Relaxed surfaces of Zn2P2SeS5 (P-1)

Miller indices refer to the conventional cell with roughly a = 6.0 Å, b = 10.3 Å, c = 7.2 Å, alpha = 118.4°, beta = 90.0°, gamma = 90.0°. A slab's termination, or an adsorbate's site, needn't be the most stable one. Unless it was free, the lattice is the bulk crystal's, which may come from another functional.

A (001) slab (8 P, 20 S, 4 Se and 8 Zn atoms), relaxed in r2SCAN+rVV10:
40
Lattice="5.9775 0 0 0.0179 10.2651 0 0 0 23.6033" pbc="T T F"
Se 3.536 2.567 6.799
S 0.48 0.854 6.932
S 0.486 4.284 6.929
S 0.466 7.696 6.93
S 3.499 6.004 6.955
S 3.506 9.395 6.954
P 1.449 2.568 7.414
P 4.486 7.699 7.462
Zn 4.487 4.283 8.546
Zn 1.502 5.985 8.514
Zn 1.508 9.42 8.512
Zn 4.478 0.852 8.551
P 1.5 2.568 9.615
P 4.536 7.702 9.661
S 2.482 0.87 10.119
S 5.516 2.571 10.14
S 2.49 4.263 10.113
S 5.5 5.982 10.138
S 5.504 9.416 10.146
Se 2.439 7.709 10.256
Se 3.602 5.931 13.347
S 0.507 0.804 13.463
S 3.541 2.504 13.484
S 0.537 4.224 13.458
S 0.541 7.658 13.465
S 3.551 9.377 13.49
P 1.505 5.938 13.942
P 4.522 0.807 13.989
Zn 1.545 2.523 15.052
Zn 4.533 4.22 15.091
Zn 4.538 7.655 15.089
Zn 1.554 9.357 15.057
P 1.555 5.941 16.141
P 4.573 0.807 16.189
S 2.535 4.245 16.649
S 2.542 7.635 16.648
S 5.542 2.521 16.671
S 5.575 5.943 16.673
S 5.554 9.356 16.674
Se 2.486 0.808 16.805

A (011) slab (12 P, 30 S, 6 Se and 12 Zn atoms), relaxed in r2SCAN+rVV10 with the first 30 atoms held:
60
Lattice="5.9775 0 0 0.0629 15.0266 0 0 0 29.0232" pbc="T T F"
S 3.58 13.577 11.277
S 2.484 4.529 12.009
S 0.515 12.01 11.974
Zn 4.478 0.797 12.069
P 1.501 2.784 12.269
P 4.539 12.242 12.447
Zn 1.562 14.229 12.647
S 5.525 3.017 12.742
S 3.556 10.498 12.707
S 2.461 1.449 13.439
S 0.542 8.926 13.438
Se 3.594 7.315 14.073
Zn 1.555 11.126 14.127
S 5.563 14.905 14.165
P 4.582 13.158 14.426
P 1.503 7.577 14.598
S 0.522 5.831 14.858
Zn 4.53 9.609 14.897
Se 2.492 13.421 14.95
S 3.562 4.26 15.584
S 5.543 11.809 15.586
S 0.497 2.692 16.281
S 2.53 10.237 16.316
Zn 4.524 6.506 16.377
P 1.547 8.493 16.576
P 4.521 2.925 16.754
S 3.538 1.18 17.014
Zn 1.544 4.912 16.954
S 5.57 8.726 17.049
S 2.506 7.158 17.746
S 3.104 7.913 6.778
S 0.069 6.231 7.137
P 4.193 6.577 7.833
S 3.231 4.826 8.301
Zn 1.291 7.948 8.253
S 0.458 3.216 9.086
S 5.599 9.183 9.426
Se 3.512 1.608 9.708
P 4.538 7.52 9.802
Zn 1.572 5.423 9.942
P 1.421 1.873 10.262
Zn 4.447 3.898 10.438
S 0.461 0.109 10.549
Se 2.502 7.849 10.531
S 5.472 6.102 10.984
S 0.613 14.634 18.039
S 5.561 5.6 18.474
Se 3.584 12.886 18.492
Zn 1.575 1.811 18.585
P 4.602 3.836 18.762
Zn 4.451 0.285 19.081
P 1.547 13.216 19.221
Se 2.51 4.101 19.315
S 0.487 11.552 19.597
S 5.565 2.493 19.937
S 2.791 0.883 20.723
Zn 4.795 12.788 20.77
P 1.893 14.158 21.19
S 6.017 14.505 21.886
S 2.981 12.822 22.245

A (01-1) slab (8 P, 20 S, 4 Se and 8 Zn atoms), relaxed in r2SCAN+rVV10 with the first 16 atoms held:
40
Lattice="5.9775 0 0 -0.0272 9.3396 0 0 0 28.9707" pbc="T T F"
S 0.47 6.762 11.554
P 4.494 6.415 11.952
S 3.534 8.01 12.731
S 5.498 3.353 12.765
P 4.537 4.944 13.561
Zn 1.517 6.999 13.862
S 0.495 9.286 13.9
Se 2.447 4.562 14.006
Se 3.594 1.245 14.965
S 5.518 5.86 15.071
Zn 4.496 8.147 15.109
P 1.503 0.862 15.41
S 0.542 2.453 16.205
S 2.479 7.136 16.24
P 1.519 8.731 17.019
S 5.543 8.384 17.417
S 0.219 1.647 6.864
Se 3.286 3.224 7.671
P 1.284 2.64 8.257
Zn 4.441 1.097 8.353
S 2.651 9.001 9.026
S 0.35 4.205 9.211
P 1.605 1.154 9.855
S 5.677 0.728 10.418
S 3.485 5.537 10.415
Zn 4.505 3.256 10.461
S 2.569 2.143 11.383
Zn 1.49 4.43 11.516
Zn 4.55 1.377 17.455
S 3.472 3.664 17.588
Zn 1.535 2.55 18.509
S 2.555 0.269 18.556
S 0.364 5.079 18.553
P 4.435 4.652 19.116
S 5.691 1.602 19.76
S 3.362 6.145 19.945
Zn 1.6 4.709 20.617
P 4.756 3.167 20.714
Se 2.754 2.582 21.3
S 5.821 4.16 22.106

A (010) slab (8 P, 20 S, 4 Se and 8 Zn atoms), relaxed in r2SCAN+rVV10 with the first 18 atoms held:
40
Lattice="5.9775 0 0 0.0451 7.1514 0 0 0 32.0183" pbc="T T F"
Zn 1.544 6.689 12.195
S 5.5 0.991 13
S 0.497 4.511 12.994
P 4.521 4.982 13.232
P 4.564 6.905 14.26
Se 2.429 0.279 14.521
S 3.538 3.747 14.49
Zn 1.537 5.103 15.245
S 0.525 2.932 16.02
S 5.525 6.527 15.998
Zn 4.512 4.356 16.773
Se 3.576 2.028 17.498
S 2.512 5.712 17.528
P 1.486 2.553 17.758
P 1.529 4.476 18.786
S 0.504 1.316 19.019
S 5.553 4.947 19.024
Zn 4.506 2.77 19.824
S 0.252 0.722 6.885
Zn 4.474 1.768 8.114
Se 3.384 6.696 8.166
S 2.675 3.308 8.298
P 1.312 0.24 8.528
P 1.618 2.154 9.566
S 0.427 6.202 9.923
S 5.687 2.738 9.952
Zn 4.495 0.333 10.764
S 2.574 1.697 11.326
S 3.529 5.309 11.485
S 2.521 4.15 20.533
S 3.431 0.61 20.692
Zn 1.51 1.974 21.254
S 5.623 3.257 22.095
S 0.363 6.721 22.066
P 4.387 0.153 22.452
P 4.693 2.067 23.491
S 3.375 6.15 23.721
Zn 1.531 0.539 23.905
Se 2.666 2.763 23.853
S 5.753 1.585 25.134

A (001) slab (12 P, 30 S, 6 Se and 12 Zn atoms), relaxed in r2SCAN+rVV10 with the first 20 atoms held:
60
Lattice="5.9775 0 0 0.0179 10.2651 0 0 0 29.9082" pbc="T T F"
S 0.497 0.797 13.339
Se 3.594 5.92 13.275
S 3.562 2.513 13.365
S 0.522 4.244 13.365
S 0.542 7.649 13.374
S 3.556 9.383 13.371
P 4.521 0.81 13.867
P 1.503 5.938 13.861
Zn 1.544 2.53 14.882
Zn 1.555 9.357 14.923
Zn 4.524 4.219 15.027
Zn 4.53 7.657 14.985
P 4.564 0.811 16.047
P 1.547 5.94 16.042
S 5.546 2.506 16.543
S 2.506 4.237 16.543
S 2.53 7.632 16.537
S 5.543 9.365 16.534
Se 2.474 0.829 16.633
S 5.57 5.952 16.569
Se 3.534 2.565 6.697
S 0.478 0.853 6.834
S 0.484 4.283 6.828
S 0.463 7.695 6.827
S 3.496 6.002 6.852
S 3.505 9.394 6.853
P 1.448 2.567 7.315
P 4.483 7.696 7.361
Zn 4.485 4.282 8.446
Zn 1.5 5.984 8.414
Zn 1.506 9.417 8.41
Zn 4.476 0.851 8.453
P 1.499 2.567 9.514
P 4.532 7.7 9.559
S 2.478 0.868 10.02
S 5.515 2.57 10.041
S 2.489 4.262 10.014
S 5.498 5.981 10.038
S 5.502 9.413 10.044
Se 2.436 7.708 10.157
Se 3.649 9.307 19.751
S 0.57 0.769 19.87
S 3.579 2.487 19.894
S 0.553 4.18 19.868
S 3.589 5.882 19.889
S 0.583 7.601 19.864
P 1.553 9.315 20.349
P 4.568 4.183 20.394
Zn 4.568 0.765 21.495
Zn 1.582 2.468 21.462
Zn 1.592 5.899 21.455
Zn 4.58 7.598 21.498
P 1.603 9.318 22.547
P 4.619 4.182 22.594
S 2.572 0.748 23.056
S 5.584 2.467 23.08
S 5.59 5.897 23.074
S 2.581 7.621 23.055
S 5.622 9.32 23.082
Se 2.533 4.184 23.211
